Relaxed structures: Sr3Al2Sn4

In Sr3Al2Sn4, every Sn atom was replaced by Cd or In. Each began in the structure of Sr3Al2Sn4, and the atoms and the lattice relaxed within its symmetry.

Sr3Al2Sn4 (C2/m), relaxed in HSE06 (our DFT code):
{"group": "C2/m", "cell": {"a": 13.196, "b": 4.516, "c": 9.503, "beta": 109.46}, "sites": [["Al", "4i", 0.2086, 0.5, 0.3548], ["Sn", "4i", 0.1017, 0, 0.3884], ["Sn", "4i", 0.206, 0.5, 0.0588], ["Sr", "2a", 0, 0, 0], ["Sr", "4i", 0.1132, 0.5, 0.6869]]}

Sr3Al2Sn4 (C2/m), relaxed in HISS (our DFT code):
{"group": "C2/m", "cell": {"a": 13.278, "b": 4.484, "c": 9.491, "beta": 109.8}, "sites": [["Al", "4i", 0.2087, 0.5, 0.3529], ["Sn", "4i", 0.1035, 0, 0.3885], ["Sn", "4i", 0.2062, 0.5, 0.0577], ["Sr", "2a", 0, 0, 0], ["Sr", "4i", 0.1125, 0.5, 0.686]]}

Sr3Al2Sn4 (C2/m), relaxed in LDA (SIESTA):
{"group": "C2/m", "cell": {"a": 12.699, "b": 4.497, "c": 9.294, "beta": 109.24}, "sites": [["Al", "4i", 0.2074, 0.5, 0.3578], ["Sn", "4i", 0.0961, 0, 0.3875], ["Sn", "4i", 0.2046, 0.5, 0.0597], ["Sr", "2a", 0, 0, 0], ["Sr", "4i", 0.1143, 0.5, 0.6872]]}

Sr3Al2Cd4 (C2/m), relaxed in r2SCAN (our DFT code):
{"group": "C2/m", "cell": {"a": 11.751, "b": 4.923, "c": 9.422, "beta": 111.14}, "sites": [["Al", "4i", 0.1423, 0.5, 0.308], ["Cd", "4i", 0.0898, 0, 0.4132], ["Cd", "4i", 0.2191, 0.5, 0.0644], ["Sr", "2a", 0, 0, 0], ["Sr", "4i", 0.1472, 0.5, 0.6785]]}

Sr3Al2Cd4 (C2/m), relaxed in HSE06 (our DFT code):
{"group": "C2/m", "cell": {"a": 11.782, "b": 4.97, "c": 9.48, "beta": 111.73}, "sites": [["Al", "4i", 0.1388, 0.5, 0.3051], ["Cd", "4i", 0.0871, 0, 0.4107], ["Cd", "4i", 0.2187, 0.5, 0.0639], ["Sr", "2a", 0, 0, 0], ["Sr", "4i", 0.1497, 0.5, 0.6768]]}

Sr3Al2Cd4 (C2/m), relaxed in HISS (our DFT code):
{"group": "C2/m", "cell": {"a": 11.783, "b": 4.962, "c": 9.465, "beta": 111.66}, "sites": [["Al", "4i", 0.1388, 0.5, 0.3053], ["Cd", "4i", 0.0866, 0, 0.4102], ["Cd", "4i", 0.2192, 0.5, 0.0643], ["Sr", "2a", 0, 0, 0], ["Sr", "4i", 0.1497, 0.5, 0.6764]]}

Sr3Al2Cd4 (C2/m), relaxed in LDA (SIESTA):
{"group": "C2/m", "cell": {"a": 11.333, "b": 4.827, "c": 9.152, "beta": 112.2}, "sites": [["Al", "4i", 0.146, 0.5, 0.3129], ["Cd", "4i", 0.0883, 0, 0.4157], ["Cd", "4i", 0.221, 0.5, 0.0645], ["Sr", "2a", 0, 0, 0], ["Sr", "4i", 0.147, 0.5, 0.6807]]}

Sr3Al2In4 (C2/m), relaxed in HSE06 (our DFT code):
{"group": "C2/m", "cell": {"a": 11.845, "b": 4.897, "c": 9.488, "beta": 107.13}, "sites": [["Al", "4i", 0.1655, 0.5, 0.326], ["In", "4i", 0.1, 0, 0.426], ["In", "4i", 0.2195, 0.5, 0.061], ["Sr", "2a", 0, 0, 0], ["Sr", "4i", 0.1362, 0.5, 0.6819]]}

Sr3Al2In4 (C2/m), relaxed in HISS (our DFT code):
{"group": "C2/m", "cell": {"a": 11.828, "b": 4.877, "c": 9.467, "beta": 106.83}, "sites": [["Al", "4i", 0.1658, 0.5, 0.3262], ["In", "4i", 0.1002, 0, 0.4268], ["In", "4i", 0.2199, 0.5, 0.0609], ["Sr", "2a", 0, 0, 0], ["Sr", "4i", 0.1362, 0.5, 0.6817]]}

Sr3Al2In4 (C2/m), relaxed in LDA (SIESTA):
{"group": "C2/m", "cell": {"a": 11.524, "b": 4.81, "c": 9.24, "beta": 108.46}, "sites": [["Al", "4i", 0.1621, 0.5, 0.3245], ["In", "4i", 0.0947, 0, 0.4205], ["In", "4i", 0.2189, 0.5, 0.0611], ["Sr", "2a", 0, 0, 0], ["Sr", "4i", 0.1389, 0.5, 0.6807]]}

Sr3Al2Cd4 (C2/m), held on the lattice of Sr3Al2Sn4, relaxed in PBEsol (our DFT code):
{"group": "C2/m", "cell": {"a": 12.775, "b": 4.549, "c": 9.359, "beta": 108.65}, "sites": [["Al", "4i", 0.1833, 0.5, 0.3522], ["Cd", "4i", 0.0948, 0, 0.4219], ["Cd", "4i", 0.2196, 0.5, 0.0741], ["Sr", "2a", 0, 0, 0], ["Sr", "4i", 0.1216, 0.5, 0.6903]]}

Sr3Al2Cd4 (C2/m), held on the lattice of Sr3Al2Sn4, relaxed in r2SCAN (our DFT code):
{"group": "C2/m", "cell": {"a": 13.21, "b": 4.525, "c": 9.503, "beta": 109.71}, "sites": [["Al", "4i", 0.1856, 0.5, 0.3523], ["Cd", "4i", 0.0976, 0, 0.4205], ["Cd", "4i", 0.2173, 0.5, 0.0726], ["Sr", "2a", 0, 0, 0], ["Sr", "4i", 0.1201, 0.5, 0.6893]]}

Sr3Al2Cd4 (C2/m), held on the lattice of Sr3Al2Sn4, relaxed in HSE06 (our DFT code):
{"group": "C2/m", "cell": {"a": 13.196, "b": 4.516, "c": 9.503, "beta": 109.44}, "sites": [["Al", "4i", 0.1898, 0.5, 0.3615], ["Cd", "4i", 0.0927, 0, 0.4192], ["Cd", "4i", 0.2168, 0.5, 0.0755], ["Sr", "2a", 0, 0, 0], ["Sr", "4i", 0.1208, 0.5, 0.6905]]}

Sr3Al2Cd4 (C2/m), held on the lattice of Sr3Al2Sn4, relaxed in HISS (our DFT code):
{"group": "C2/m", "cell": {"a": 13.278, "b": 4.484, "c": 9.49, "beta": 109.78}, "sites": [["Al", "4i", 0.192, 0.5, 0.3658], ["Cd", "4i", 0.0914, 0, 0.4191], ["Cd", "4i", 0.2169, 0.5, 0.0766], ["Sr", "2a", 0, 0, 0], ["Sr", "4i", 0.1206, 0.5, 0.6907]]}

Sr3Al2Cd4 (C2/m), held on the lattice of Sr3Al2Sn4, relaxed in LDA (SIESTA):
{"group": "C2/m", "cell": {"a": 12.698, "b": 4.498, "c": 9.294, "beta": 109.24}, "sites": [["Al", "4i", 0.1796, 0.5, 0.3457], ["Cd", "4i", 0.0948, 0, 0.4239], ["Cd", "4i", 0.2192, 0.5, 0.0721], ["Sr", "2a", 0, 0, 0], ["Sr", "4i", 0.1219, 0.5, 0.6903]]}
